Relaxed structures: Cmc21 Bi2GeO5(100) on Cm InGa3N4(010) [wurtzite (11-20)]

2 cells of Bi2GeO5(100) on 1 of InGa3N4(010), with [010] along [001]; the film is strained by +3.5% and −0.4% in the plane and −1.3% along its normal. The learned potential PET-MAD placed the film on the substrate, for up to three pairs of terminations. DFT then relaxed up to 6 Å on each side of the interface, with the rest of the substrate held and the rest of the film rigid, and the same atoms of each slab alone.

The interface (24 Bi, 42 Ga, 12 Ge, 14 In, 56 N and 60 O atoms), relaxed in r2SCAN+rVV10:
208
Lattice="5.6767 0 0 0.0513 10.6655 0 0 0 60.48" pbc="T T F"
N 0.993 0.773 7.644
In 2.765 5.261 7.796
N 0.87 6.091 7.802
N 2.895 3.227 7.856
N 2.797 8.745 7.985
Ga 1.182 2.551 8.098
Ga 1.158 7.874 8.149
Ga 2.637 10.587 8.067
In 5.63 0.019 9.318
N 3.924 6.105 9.347
Ga 3.817 2.658 9.435
N 0.016 3.348 9.447
Ga 5.699 5.362 9.385
N 3.65 0.702 9.461
Ga 3.828 8.039 9.456
N 5.69 8.57 9.514
N 1.018 0.766 11.028
In 2.882 5.346 11.045
Ga 2.792 0.013 11.101
Ga 0.97 2.702 11.114
N 2.871 3.216 11.091
N 0.857 5.998 11.068
Ga 0.977 7.957 11.124
N 2.851 8.668 11.108
In 0.002 0 12.707
N 3.672 0.67 12.707
Ga 3.78 2.625 12.707
N 5.662 3.346 12.707
Ga 5.674 5.354 12.707
N 3.914 6.117 12.707
Ga 3.816 8.043 12.707
N 0.043 8.541 12.707
Ga 2.81 0.021 14.339
N 1.05 0.784 14.339
Ga 0.952 2.711 14.339
N 2.856 3.208 14.339
In 2.866 5.333 14.339
N 0.859 6.002 14.339
Ga 0.968 7.957 14.339
N 2.85 8.679 14.339
In 0.002 0 15.97
N 3.672 0.67 15.97
Ga 3.78 2.625 15.97
N 5.662 3.346 15.97
Ga 5.674 5.354 15.97
N 3.914 6.117 15.97
Ga 3.816 8.043 15.97
N 0.043 8.541 15.97
Ga 2.81 0.021 17.602
N 1.05 0.784 17.602
Ga 0.952 2.711 17.602
N 2.856 3.208 17.602
In 2.866 5.333 17.602
N 0.859 6.002 17.602
Ga 0.968 7.957 17.602
N 2.85 8.679 17.602
In 0.002 0 19.234
N 3.672 0.67 19.234
Ga 3.78 2.625 19.234
N 5.662 3.346 19.234
Ga 5.674 5.354 19.234
N 3.914 6.117 19.234
Ga 3.816 8.043 19.234
N 0.043 8.541 19.234
Ga 2.81 0.021 20.866
N 1.05 0.784 20.866
Ga 0.952 2.711 20.866
N 2.856 3.208 20.866
In 2.866 5.333 20.866
N 0.859 6.002 20.866
Ga 0.968 7.957 20.866
N 2.85 8.679 20.866
In 0.002 0 22.497
N 3.672 0.67 22.497
Ga 3.78 2.625 22.497
N 5.662 3.346 22.497
Ga 5.674 5.354 22.497
N 3.914 6.117 22.497
Ga 3.816 8.043 22.497
N 0.043 8.541 22.497
Ga 2.81 0.021 24.129
N 1.05 0.784 24.129
Ga 0.952 2.711 24.129
N 2.856 3.208 24.129
In 2.866 5.333 24.129
N 0.859 6.002 24.129
Ga 0.968 7.957 24.129
N 2.85 8.679 24.129
Ga 3.777 2.625 25.728
N 5.652 3.339 25.742
Ga 5.671 5.345 25.744
Ga 3.812 8.028 25.733
N 5.709 8.542 25.747
In 0.012 0.003 25.768
N 3.678 0.666 25.766
N 3.899 6.096 25.814
N 2.818 3.235 27.3
N 0.883 6.011 27.349
N 2.83 8.665 27.332
Ga 2.835 0.018 27.42
N 1.077 0.785 27.407
Ga 0.938 2.715 27.377
Ga 0.951 7.963 27.38
In 2.893 5.345 27.523
Ga 3.755 2.617 28.863
Ga 0.048 5.32 28.932
Ga 3.789 7.998 28.906
N 3.721 0.707 29.046
N 5.573 3.369 28.952
N 5.641 8.538 28.992
In 0.079 10.641 29.01
N 3.978 6.096 29.226
O 2.622 3.361 30.204
O 2.61 8.719 30.214
O 1.278 5.909 30.304
O 1.172 0.712 30.572
Bi 0.801 2.766 31.132
Bi 0.848 7.91 31.104
Bi 3.177 5.277 31.218
Bi 3.095 10.655 31.254
O 2.68 1.887 32.535
O 2.755 7.172 32.453
O 1.395 4.497 32.662
O 1.429 9.711 32.661
O 5.249 1.204 33.556
O 5.268 6.555 33.617
O 4.446 9.221 33.628
O 4.451 3.883 33.678
Ge 3.786 2.231 33.819
Ge 3.787 7.57 33.79
Ge 0.262 10.22 33.828
Ge 0.24 4.91 33.87
O 3.109 2.035 35.405
O 3.076 7.372 35.359
O 0.871 10.095 35.45
O 0.869 4.763 35.479
Bi 0.724 2.438 36.423
Bi 3.208 5.111 36.41
Bi 0.75 7.771 36.423
Bi 3.234 10.444 36.41
O 1.896 0.973 37.695
O 4.733 0.973 37.664
O 2.045 3.636 37.687
O 4.884 3.633 37.674
O 1.922 6.306 37.695
O 4.759 6.306 37.664
O 2.071 8.968 37.687
O 4.91 8.966 37.674
Bi 3.562 2.438 38.937
Bi 0.372 5.108 38.945
Bi 3.588 7.771 38.937
Bi 0.397 10.441 38.945
O 0.112 1.966 40.045
O 3.845 4.655 40.039
O 0.138 7.298 40.045
O 3.871 9.988 40.039
O 2.445 1.285 41.549
Ge 0.926 2.252 41.547
O 1.514 3.948 41.549
Ge 3.036 4.918 41.548
O 2.47 6.618 41.549
Ge 0.951 7.585 41.547
O 1.54 9.281 41.549
Ge 3.062 10.251 41.548
O 0.106 1.964 43.047
O 0.132 7.297 43.047
O 3.847 4.653 43.055
O 3.873 9.986 43.055
Bi 0.37 5.111 44.144
Bi 0.396 10.444 44.144
Bi 3.562 2.438 44.157
Bi 3.588 7.771 44.157
O 1.895 0.973 45.397
O 4.734 0.973 45.429
O 2.046 3.633 45.408
O 4.883 3.636 45.421
O 1.92 6.306 45.397
O 4.76 6.306 45.429
O 2.072 8.966 45.408
O 4.909 8.968 45.421
Bi 0.724 2.438 46.67
Bi 3.21 5.108 46.679
Bi 0.75 7.771 46.67
Bi 3.236 10.441 46.679
O 3.143 2.035 47.675
O 0.811 4.706 47.669
O 3.168 7.368 47.675
O 0.836 10.039 47.669
Ge 3.745 2.181 49.299
Ge 0.217 4.844 49.297
Ge 3.771 7.514 49.299
Ge 0.242 10.177 49.297
O 5.2 1.145 49.569
O 4.431 3.812 49.559
O 5.226 6.478 49.569
O 4.457 9.145 49.559
O 2.518 1.721 50.438
O 1.449 4.385 50.429
O 2.544 7.053 50.438
O 1.475 9.718 50.429
Bi 0.953 2.453 51.889
Bi 3.007 5.11 51.898
Bi 0.979 7.785 51.889
Bi 3.033 10.442 51.898
O 1.375 0.642 52.815
O 2.563 3.302 52.82
O 1.401 5.975 52.815
O 2.589 8.635 52.82

The strained slab of Cmc21 Bi2GeO5(100) alone (24 Bi, 12 Ge and 60 O atoms), relaxed in r2SCAN+rVV10:
96
Lattice="5.6767 0 0 0.0513 10.6655 0 0 0 35.84" pbc="T T F"
O 1.354 0.654 6.697
O 2.593 3.317 6.692
O 1.382 5.987 6.695
O 2.62 8.65 6.692
Bi 0.947 2.497 7.575
Bi 3.021 5.153 7.575
Bi 0.975 7.83 7.575
Bi 3.046 10.487 7.575
O 2.498 1.745 9.065
O 1.467 4.408 9.07
O 2.524 7.076 9.065
O 1.494 9.74 9.071
O 5.189 1.182 9.893
O 4.444 3.849 9.909
O 5.215 6.515 9.893
O 4.471 9.182 9.909
Ge 3.739 2.226 10.178
Ge 0.226 4.89 10.182
Ge 3.764 7.559 10.178
Ge 0.252 10.223 10.182
O 3.164 2.094 11.813
O 0.798 4.769 11.819
O 3.189 7.427 11.813
O 0.823 10.102 11.819
Bi 0.724 2.463 12.798
Bi 3.208 5.136 12.784
Bi 0.749 7.795 12.798
Bi 3.234 10.468 12.784
O 4.732 0.998 14.038
O 4.884 3.657 14.048
O 4.758 6.33 14.038
O 4.91 8.99 14.048
O 1.896 0.998 14.069
O 2.045 3.66 14.061
O 1.921 6.33 14.069
O 2.07 8.993 14.061
Bi 3.562 2.462 15.311
Bi 0.371 5.132 15.319
Bi 3.588 7.795 15.311
Bi 0.397 10.465 15.319
O 0.112 1.99 16.419
O 3.845 4.679 16.413
O 0.137 7.323 16.419
O 3.871 10.012 16.413
O 2.444 1.31 17.923
Ge 0.925 2.276 17.921
O 1.514 3.972 17.923
Ge 3.036 4.942 17.922
O 2.47 6.643 17.923
Ge 0.951 7.609 17.921
O 1.54 9.305 17.923
Ge 3.062 10.275 17.922
O 0.106 1.989 19.421
O 3.847 4.678 19.429
O 0.131 7.322 19.421
O 3.873 10.011 19.429
Bi 3.562 2.463 20.531
Bi 0.37 5.136 20.518
Bi 3.588 7.795 20.531
Bi 0.395 10.468 20.518
O 1.894 0.998 21.771
O 4.734 0.998 21.803
O 2.046 3.657 21.782
O 4.883 3.66 21.795
O 1.92 6.33 21.771
O 4.76 6.33 21.803
O 2.071 8.99 21.782
O 4.909 8.993 21.795
Bi 0.724 2.462 23.044
Bi 0.749 7.795 23.044
Bi 3.21 5.132 23.053
Bi 3.235 10.465 23.053
O 3.142 2.06 24.049
O 0.81 4.73 24.043
O 3.168 7.392 24.049
O 0.836 10.063 24.043
Ge 3.744 2.205 25.673
Ge 0.216 4.869 25.671
Ge 3.77 7.538 25.673
Ge 0.242 10.201 25.671
O 5.2 1.169 25.944
O 4.431 3.837 25.933
O 5.225 6.502 25.944
O 4.456 9.169 25.933
O 2.518 1.745 26.812
O 1.449 4.409 26.803
O 2.544 7.078 26.812
O 1.475 9.742 26.803
Bi 0.953 2.477 28.263
Bi 3.007 5.134 28.272
Bi 0.978 7.81 28.263
Bi 3.033 10.467 28.272
O 1.375 0.667 29.189
O 2.563 3.326 29.194
O 1.4 6 29.189
O 2.589 8.659 29.194
